Relaxed structures from a DFT study of an interstitial N2 molecule in amorphous In-Ga-Zn oxide (In:Ga:Zn = 1:1:2)

They can include metastable forms and reference structures, such as a clean host or a free molecule. Learned potentials proposed many of the starting structures, and made any amorphous part.

A periodic cell (Ga18In18N2O90Zn36), relaxed in r2SCAN:
164
Lattice="12.7268 0 0 0 12.7268 0 0 0 12.7268" pbc="T T T"
O 5.257 10.057 0.082
In 4.466 2.475 0.396
O 4.432 0.345 0.509
Zn 10.706 9.9 0.527
Ga 10.582 2.415 0.736
O 11.182 0.467 0.929
Zn 7.804 0.981 0.86
Ga 2.108 4.997 0.856
In 5.65 5.833 0.934
O 3.521 6.213 0.888
O 7.844 5.019 1.044
O 12.177 8.643 1.045
Zn 0.525 0.286 1.107
Ga 9.646 5.538 1.104
Zn 8.101 10.905 1.166
O 1.226 11.281 1.221
O 10.914 4.187 1.322
O 0.626 2.121 1.591
Zn 2.682 7.894 1.648
O 6.403 2.01 1.727
O 8.693 12.486 2.245
O 6.209 11.553 2.273
Zn 7.141 3.687 2.435
O 5.826 7.634 2.362
In 5.451 9.668 2.374
O 10.82 10.751 2.365
O 3.814 2.438 2.513
O 1.547 4.608 2.536
In 4.971 0.568 2.592
O 9.403 6.597 2.561
O 8.205 9.398 2.586
Ga 10.547 12.645 2.603
O 10.496 2.037 2.742
O 3.38 9.711 2.68
Ga 2.219 11.174 2.718
In 12.389 3.694 2.813
Zn 7.756 7.503 2.849
O 5.634 4.902 2.85
Zn 12.637 8.808 2.92
Zn 1.983 1.92 3.047
O 2.882 0.051 3.279
O 1.575 7.699 3.251
Ga 9.801 9.745 3.51
O 12.041 5.482 3.937
Ga 10.589 6.619 3.928
O 11.01 8.409 3.945
O 0.934 10.427 3.945
O 8.188 3.757 4.038
In 7.443 11.867 4.034
In 4.346 3.655 4.112
Zn 1.588 5.85 4.054
Ga 9.437 2.468 4.151
In 5.164 6.639 4.239
O 11.54 12.684 4.205
O 0.693 2.631 4.436
O 5.671 0.444 4.607
O 3.507 5.479 4.598
O 8.366 0.964 4.652
In 2.485 9.065 4.689
O 6.355 10.083 4.673
O 7.181 6.961 4.783
O 9 10.59 4.986
Ga 12.553 11.431 5.098
Zn 3.675 0.153 5.217
O 4.345 8.298 5.191
Zn 12.133 1.506 5.372
Zn 6.795 1.941 5.433
Zn 7.936 5.16 5.378
O 9.82 5.886 5.4
O 3.357 2.104 5.527
Zn 7.588 8.8 5.461
O 3.557 10.958 5.458
O 5.8 3.562 5.628
O 10.431 2.506 5.735
Zn 11.889 5.302 5.937
Ga 4.986 9.907 5.901
O 1.161 5.227 5.981
O 11.73 10.098 6.052
O 0.703 12.666 6.168
Zn 9.324 0.849 6.329
In 1.76 3.267 6.33
O 1.525 8.287 6.325
O 11.623 7.231 7.006
O 8.72 8.622 7.001
Ga 12.624 8.771 6.955
In 9.875 10.399 7.004
Zn 4.712 2.811 7.066
Zn 2.07 6.559 7.065
Zn 9.57 6.766 7.08
O 7.936 1.924 7.174
O 10.403 12.359 7.174
Zn 9.584 3.494 7.425
O 8.302 5.021 7.382
O 0.306 2.272 7.531
O 5.595 9.583 7.609
O 11.346 4.645 7.673
O 3.89 6.61 7.69
Ga 0.714 0.516 7.89
O 3.172 3.653 7.938
O 5.299 1.164 7.981
N 3.362 11.049 8.018
N 2.74 10.162 8.158
Zn 5.008 7.926 8.546
Ga 7.091 1.084 8.566
O 0.093 9.503 8.622
Ga 3.959 5.142 8.727
Ga 11.766 6.291 8.651
Zn 10.505 0.396 8.857
O 5.669 4.398 8.926
Ga 7.287 5.316 8.911
O 0.962 6.574 8.868
O 6.787 7.091 8.944
O 7.468 12.036 8.901
O 2.198 0.35 9.043
O 10.21 2.373 9.006
Zn 6.015 10.775 9.047
O 9.928 6.981 9.128
In 8.378 8.42 9.126
In 12.048 3.315 9.248
O 9.772 10.071 9.238
O 12.42 12.625 9.353
In 4.157 0.582 9.559
In 1.569 8.469 9.701
O 3.673 8.375 10.077
Zn 11.504 9.657 10.082
O 7.215 1.97 10.165
O 11.719 5.242 10.218
O 7.097 9.629 10.303
O 1.018 3.393 10.399
O 8.259 4.71 10.423
O 3.204 5.396 10.419
Ga 1.262 12.209 10.402
Zn 5.823 3.255 10.465
O 4.817 11.589 10.547
O 9.697 0.193 10.602
Zn 1.02 5.45 10.611
Zn 9.09 2.147 10.659
Zn 2.887 3.463 10.684
Zn 9.878 5.746 10.718
In 8.477 11.25 10.746
O 1.905 10.566 10.81
O 4.247 2.14 10.87
O 12.673 8.301 11.063
Zn 3.692 9.852 11.462
In 11.492 0.185 11.599
Zn 3.74 6.952 11.597
O 11.773 10.827 11.718
O 0.911 0.542 11.848
O 11.481 2.349 11.785
Zn 6.357 8.734 11.787
O 5.693 7.045 12.009
Zn 7.689 3.987 12.149
Zn 0.731 2.581 12.228
Ga 5.491 11.876 12.338
O 5.702 3.998 12.351
O 10.213 6.537 12.428
O 8.996 10.044 12.429
O 7.282 12.234 12.35
O 0.865 5.803 12.506
Zn 12.096 7.026 12.514
In 0.789 9.754 12.518
O 2.585 8.619 12.615
O 8.851 2.393 12.671
O 2.6 3.425 12.705

A periodic cell (Ga18In18N2O90Zn36), relaxed in HSE06:
164
Lattice="12.7268 0 0 0 12.7268 0 0 0 12.7268" pbc="T T T"
O 5.26 10.058 0.074
In 4.466 2.478 0.399
O 4.455 0.358 0.508
Zn 10.72 9.917 0.521
Ga 10.568 2.4 0.768
Ga 2.116 4.999 0.842
O 11.184 0.446 0.941
Zn 7.794 0.972 0.867
In 5.646 5.827 0.927
O 3.523 6.215 0.871
O 7.852 5.02 1.043
O 12.194 8.661 1.041
Zn 0.512 0.29 1.105
Ga 9.652 5.528 1.117
Zn 8.11 10.893 1.163
O 1.23 11.29 1.225
O 10.9 4.165 1.371
O 0.62 2.129 1.604
Zn 2.683 7.896 1.638
O 6.403 2.009 1.739
In 5.428 9.67 2.342
O 6.187 11.541 2.285
O 8.676 12.464 2.253
Zn 7.144 3.697 2.435
O 5.815 7.649 2.355
O 10.802 10.749 2.36
O 3.824 2.446 2.516
O 1.552 4.634 2.522
In 4.979 0.575 2.587
O 9.4 6.592 2.564
O 8.203 9.393 2.584
Ga 10.527 12.637 2.608
O 10.445 1.992 2.737
O 3.38 9.723 2.68
Ga 2.219 11.178 2.719
In 12.416 3.723 2.806
O 5.638 4.917 2.837
Zn 7.75 7.505 2.841
Zn 12.641 8.808 2.92
Zn 1.99 1.928 3.048
O 2.889 0.054 3.263
O 1.587 7.713 3.252
Ga 9.796 9.742 3.503
O 12.038 5.49 3.934
Ga 10.589 6.624 3.924
O 11.009 8.41 3.929
O 8.184 3.741 4.049
Zn 1.616 5.863 4.048
O 0.941 10.437 3.951
In 7.432 11.846 4.03
In 4.361 3.662 4.102
Ga 9.416 2.44 4.154
In 5.167 6.657 4.223
O 11.536 12.665 4.2
O 0.68 2.65 4.427
O 5.659 0.432 4.594
O 3.535 5.481 4.574
O 8.35 0.934 4.655
In 2.489 9.074 4.687
O 6.362 10.094 4.703
O 7.173 6.963 4.774
O 9.001 10.571 4.981
Ga 12.552 11.429 5.103
Zn 3.678 0.147 5.193
O 4.345 8.305 5.173
Zn 12.128 1.499 5.336
Zn 6.788 1.912 5.441
Zn 7.957 5.17 5.369
O 9.823 5.907 5.399
O 3.331 2.108 5.51
Zn 7.589 8.798 5.465
O 3.547 10.949 5.459
O 5.78 3.521 5.617
O 10.418 2.478 5.728
Zn 11.912 5.329 5.932
Ga 4.979 9.908 5.899
O 1.183 5.231 5.971
O 11.74 10.098 6.065
O 0.674 12.679 6.173
Zn 9.311 0.836 6.33
In 1.761 3.276 6.317
O 1.527 8.29 6.31
O 11.634 7.234 7.008
O 8.723 8.623 7.008
Ga 12.638 8.771 6.96
In 9.88 10.382 6.993
Zn 4.684 2.781 7.051
Zn 2.072 6.571 7.072
Zn 9.578 6.763 7.088
O 7.927 1.904 7.182
O 10.353 12.333 7.193
Zn 9.587 3.485 7.427
O 8.307 5.017 7.386
O 0.341 2.289 7.537
O 5.571 9.592 7.613
O 11.354 4.651 7.657
O 3.889 6.605 7.701
Ga 0.731 0.534 7.889
O 3.173 3.662 7.918
O 5.293 1.166 8.012
N 3.348 11.059 8.016
N 2.732 10.174 8.146
Zn 5.014 7.922 8.537
Ga 7.087 1.089 8.584
Ga 11.77 6.292 8.646
O 0.106 9.49 8.627
Ga 3.965 5.132 8.722
Zn 10.524 0.39 8.861
O 5.675 4.417 8.946
Ga 7.296 5.322 8.916
O 0.958 6.585 8.874
O 6.805 7.098 8.941
O 7.453 12.048 8.937
O 10.238 2.37 9.008
O 2.202 0.35 9.054
O 9.938 6.989 9.13
In 8.389 8.422 9.123
Zn 6.021 10.772 9.052
In 12.064 3.326 9.212
O 9.771 10.062 9.233
O 12.431 12.634 9.336
In 4.149 0.584 9.578
In 1.562 8.466 9.719
O 3.655 8.373 10.082
Zn 11.511 9.669 10.077
O 7.236 1.996 10.165
O 11.72 5.23 10.194
O 7.112 9.621 10.299
O 1.001 3.383 10.403
O 8.258 4.732 10.434
O 3.202 5.384 10.409
Ga 1.245 12.215 10.4
Zn 5.821 3.254 10.465
O 9.708 0.178 10.604
Zn 1.009 5.439 10.608
O 4.813 11.601 10.554
Zn 9.113 2.132 10.67
Zn 2.872 3.461 10.697
Zn 9.889 5.751 10.719
In 8.479 11.247 10.745
O 1.896 10.58 10.81
O 4.244 2.145 10.871
O 12.679 8.316 11.071
Zn 3.677 9.855 11.461
In 11.481 0.19 11.618
Zn 3.758 6.939 11.579
O 11.787 10.841 11.712
O 0.888 0.542 11.844
O 11.46 2.337 11.825
Zn 6.366 8.735 11.787
O 5.7 7.046 12.022
Zn 0.709 2.579 12.231
Zn 7.694 3.984 12.153
Ga 5.494 11.876 12.335
O 5.704 3.989 12.365
O 10.239 6.505 12.442
O 9.007 10.051 12.418
O 7.281 12.223 12.352
O 0.866 5.796 12.502
Zn 12.111 7.043 12.523
In 0.793 9.774 12.518
O 2.572 8.641 12.621
O 8.849 2.385 12.684
O 2.602 3.419 12.713
